Relaxed surfaces of Zr6CuBi2 (P-62m)

Miller indices refer to the conventional cell with roughly a = 7.8 Å, c = 3.8 Å. A slab's termination, or an adsorbate's site, needn't be the most stable one. Unless it was free, the lattice is the bulk crystal's, which may come from another functional.

A (11-20) slab (6 Bi, 3 Cu and 18 Zr atoms), relaxed in r2SCAN with the first 9 atoms held:
27
Lattice="3.8141 0 0 0 13.5453 0 0 0 25.5978" pbc="T T F"
Zr 1.907 6.773 11.41
Zr 0 4.087 11.711
Zr 0 9.458 11.711
Zr 0 0 12.452
Bi 1.907 2.258 13.262
Cu 0 6.773 13.262
Bi 1.907 11.288 13.262
Zr 1.907 5.169 14.188
Zr 1.907 8.376 14.188
Zr 1.907 0 7.439
Zr 0 2.417 8.019
Zr 0 11.128 8.019
Zr 0 6.773 9.063
Bi 1.907 4.482 9.209
Bi 1.907 9.063 9.209
Cu 0 0 9.368
Zr 1.907 1.601 10.316
Zr 1.907 11.945 10.316
Zr 1.907 0 15.311
Zr 0 2.701 15.608
Zr 0 10.844 15.608
Zr 0 6.773 16.215
Cu 0 0 17.239
Bi 1.907 4.555 17.281
Bi 1.907 8.99 17.281
Zr 1.907 1.647 17.92
Zr 1.907 11.899 17.92

A (10-10) slab (4 Bi, 2 Cu and 12 Zr atoms), relaxed in r2SCAN:
18
Lattice="3.8141 0 0 0 7.8204 0 0 0 27.1431" pbc="T T F"
Bi 1.907 0.097 7.818
Zr 0 5.551 7.878
Zr 1.907 3.006 8.585
Zr 0 0.733 10.192
Cu 0 3.83 10.159
Zr 1.907 5.782 10.205
Zr 1.907 2.941 11.768
Bi 1.907 7.808 12.486
Zr 0 5.442 12.85
Zr 0 1.532 14.293
Bi 1.907 3.897 14.657
Zr 1.907 6.851 15.375
Zr 1.907 1.872 16.938
Zr 0 4.643 16.951
Cu 0 7.74 16.984
Zr 1.907 6.916 18.558
Zr 0 1.641 19.265
Bi 1.907 4.007 19.325

A (21-30) slab (8 Bi, 4 Cu and 24 Zr atoms), relaxed in r2SCAN with the first 12 atoms held:
36
Lattice="3.8141 0 0 0 20.6908 0 0 0 25.9215" pbc="T T F"
Zr 0 19.239 11.075
Bi 1.907 5.912 11.236
Cu 0 1.478 12.09
Zr 0 11.211 12.62
Zr 0 15.365 12.575
Zr 1.907 3.228 12.696
Zr 1.907 8.518 12.831
Bi 1.907 17.735 12.943
Zr 1.907 0.078 13.302
Zr 0 5.938 13.635
Bi 1.907 13.301 13.796
Cu 0 8.867 14.649
Zr 1.907 14.5 7.657
Zr 0 17.018 7.827
Bi 1.907 19.306 8.594
Zr 0 12.2 8.687
Cu 0 14.833 9.552
Bi 1.907 10.372 10.237
Zr 1.907 16.575 10.171
Zr 1.907 1.138 10.251
Zr 0 3.728 10.324
Zr 0 8.098 10.531
Zr 1.907 13.412 10.773
Zr 0 2.056 14.984
Zr 0 18.635 15.159
Zr 1.907 10.662 15.278
Zr 1.907 15.921 15.378
Bi 1.907 4.439 15.604
Zr 1.907 7.495 15.907
Zr 0 13.341 16.203
Bi 1.907 0.086 16.445
Cu 0 16.313 17.264
Zr 0 9.653 17.396
Zr 1.907 18.054 17.627
Bi 1.907 11.907 18.226
Zr 1.907 14.867 18.271

A (11-21) slab (8 Bi, 4 Cu and 24 Zr atoms), relaxed in r2SCAN with the first 18 atoms held:
36
Lattice="8.7009 0 0 -1.8425 8.5036 0 0 0 24.6284" pbc="T T F"
Bi 7.694 2.348 10.23
Bi 0.665 8.017 10.23
Zr 5.465 0.265 10.513
Zr -0.898 5.397 10.513
Zr 5.012 3.66 10.877
Zr 2.516 5.673 10.877
Zr 1.95 2.418 11.03
Cu 5.016 6.219 11.595
Zr 6.684 8.287 11.668
Bi 4.18 1.587 12.961
Bi 0.665 4.421 12.961
Zr 7.137 2.338 13.243
Zr 0.774 7.47 13.243
Zr 6.684 5.733 13.607
Zr 4.188 7.746 13.607
Zr 3.622 4.491 13.761
Cu 6.688 8.292 14.326
Zr 1.498 1.857 14.398
Bi 5.949 0.268 7.319
Bi -0.998 5.871 7.319
Zr 6.12 3.311 7.989
Zr 1.94 6.682 7.989
Zr 3.342 1.6 8.24
Zr 0.856 3.605 8.24
Zr 0.242 0.3 8.449
Cu 3.377 4.187 8.722
Zr 5.07 6.286 8.935
Zr 4.285 0.902 15.769
Zr -0.026 4.379 15.769
Bi 5.809 3.601 16.077
Bi 2.289 6.439 16.077
Zr 7.523 1.153 16.218
Zr -0.466 7.597 16.218
Zr 5.283 6.55 16.275
Zr 2.896 3.59 16.697
Cu 1.321 1.639 17.001
